Relaxed structures: Im-3m W(110) on Pbam Bi2Al4O9(010)

6 cells of W(110) on 1 of Bi2Al4O9(010), with [1-1-1] along [001]; the film is strained by +3.8% and −0.5% in the plane and −1.1% along its normal. The learned potential PET-MAD placed the film on the substrate, for up to three pairs of terminations. DFT then relaxed up to 6 Å on each side of the interface, with the rest of the substrate held and the rest of the film rigid, and the same atoms of each slab alone.

The interface (Al20Bi10O45W36), relaxed in r2SCAN+rVV10:
111
Lattice="5.6766 0 0 0 7.6954 0 0 0 48" pbc="T T F"
Bi 5.572 1.95 6.853
O 1.671 2.85 7.099
O 4.438 3.17 8.026
Al 2.818 2.617 8.384
O 0.07 0.734 8.61
O 2.887 0.828 8.672
Al 1.49 7.62 9.538
Al 4.265 7.638 9.546
O 2.351 3.442 9.855
O 2.864 6.432 9.916
O 0.027 6.534 9.999
Bi 0.128 2.687 10.741
Al 2.767 4.877 10.756
O 1.446 0.922 11.093
O 4.269 0.934 11.084
O 4.231 4.781 11.782
O 1.386 4.856 11.873
Bi 5.615 6.415 12.141
Al 2.868 1.151 12.168
O 2.83 2.782 12.794
O 0 2.746 12.928
O 2.838 0 13.483
Al 1.477 3.848 13.483
Al 4.199 3.848 13.483
O 0 4.949 14.037
O 2.838 4.905 14.189
Bi 0 1.285 14.82
Al 2.838 6.551 14.796
O 1.421 2.874 15.153
O 4.256 2.874 15.153
O 1.421 6.722 15.864
O 4.256 6.722 15.864
Al 2.838 2.703 16.22
Bi 0 5.132 16.196
O 2.838 1.058 16.828
O 0 1.102 16.979
Al 1.477 0 17.534
Al 4.199 0 17.534
O 2.838 3.848 17.534
O 0 6.594 18.088
O 2.838 6.638 18.239
Al 2.838 4.992 18.847
Bi 0 2.563 18.871
O 1.421 0.974 19.203
O 4.256 0.974 19.203
O 1.421 4.821 19.915
O 4.256 4.821 19.915
Bi 0 6.411 20.247
Al 2.838 1.145 20.271
O 2.838 2.79 20.879
O 0 2.746 21.03
O 2.838 0 21.584
Al 1.477 3.848 21.584
Al 4.199 3.848 21.584
O 0.002 4.941 22.163
O 2.84 4.888 22.268
Al 2.848 6.519 22.845
Bi 5.671 1.332 22.968
O 1.44 2.876 23.277
O 4.237 2.886 23.284
O 1.446 6.691 23.916
O 4.247 6.695 23.923
Al 2.836 2.746 24.389
Bi 0.007 5.092 24.365
O 0.008 1.129 25.129
O 2.855 1.118 25.095
Al 1.434 7.621 25.487
Al 4.276 7.627 25.508
O 2.796 4.017 25.587
O 0.018 6.63 26.16
O 2.865 6.78 26.387
Al 2.822 5.117 26.9
Bi 1.352 1.326 28.122
O 1.503 4.935 28.135
O 4.105 4.877 28.156
W 1.306 5.002 29.916
W 4.227 4.981 29.951
W 3.281 2.395 30.288
W 2.349 7.518 30.297
W 5.113 7.58 30.279
W 0.319 2.483 30.355
W 1.35 1.143 32.403
W 4.178 1.145 32.403
W 2.316 3.725 32.379
W 5.151 3.747 32.443
W 0.364 6.282 32.392
W 3.204 6.252 32.405
W 0.398 2.432 34.613
W 3.234 2.434 34.606
W 1.346 4.994 34.619
W 4.178 5 34.623
W 2.288 7.56 34.61
W 5.13 7.558 34.606
W 1.343 1.149 36.819
W 4.181 1.149 36.819
W 2.289 3.714 36.819
W 5.127 3.714 36.819
W 0.397 6.279 36.819
W 3.235 6.279 36.819
W 0.399 2.431 39.026
W 3.237 2.431 39.026
W 1.345 4.996 39.026
W 4.183 4.996 39.026
W 2.291 7.561 39.026
W 5.129 7.561 39.026
W 1.345 1.146 41.147
W 4.183 1.146 41.147
W 2.291 3.711 41.147
W 5.129 3.711 41.147
W 0.398 6.276 41.147
W 3.237 6.276 41.147

The strained slab of Im-3m W(110) alone (W36), relaxed in r2SCAN+rVV10:
36
Lattice="5.6766 0 0 0 7.6954 0 0 0 24" pbc="T T F"
W 0.41 2.414 6.562
W 3.249 2.414 6.562
W 1.357 4.979 6.562
W 4.195 4.979 6.562
W 2.302 7.544 6.562
W 5.141 7.544 6.562
W 1.356 1.132 8.677
W 4.194 1.132 8.677
W 2.302 3.697 8.677
W 5.14 3.697 8.677
W 0.41 6.262 8.677
W 3.248 6.262 8.677
W 0.41 2.414 10.907
W 3.248 2.414 10.907
W 1.356 4.98 10.907
W 4.194 4.98 10.907
W 2.302 7.545 10.907
W 5.14 7.545 10.907
W 1.355 1.132 13.108
W 4.194 1.132 13.108
W 2.301 3.697 13.108
W 5.14 3.697 13.108
W 0.409 6.262 13.108
W 3.248 6.262 13.108
W 0.411 2.413 15.315
W 3.249 2.413 15.315
W 1.357 4.979 15.315
W 4.195 4.979 15.315
W 2.303 7.544 15.315
W 5.141 7.544 15.315
W 1.357 1.129 17.435
W 4.195 1.129 17.435
W 2.303 3.694 17.435
W 5.141 3.694 17.435
W 0.411 6.259 17.435
W 3.249 6.259 17.435
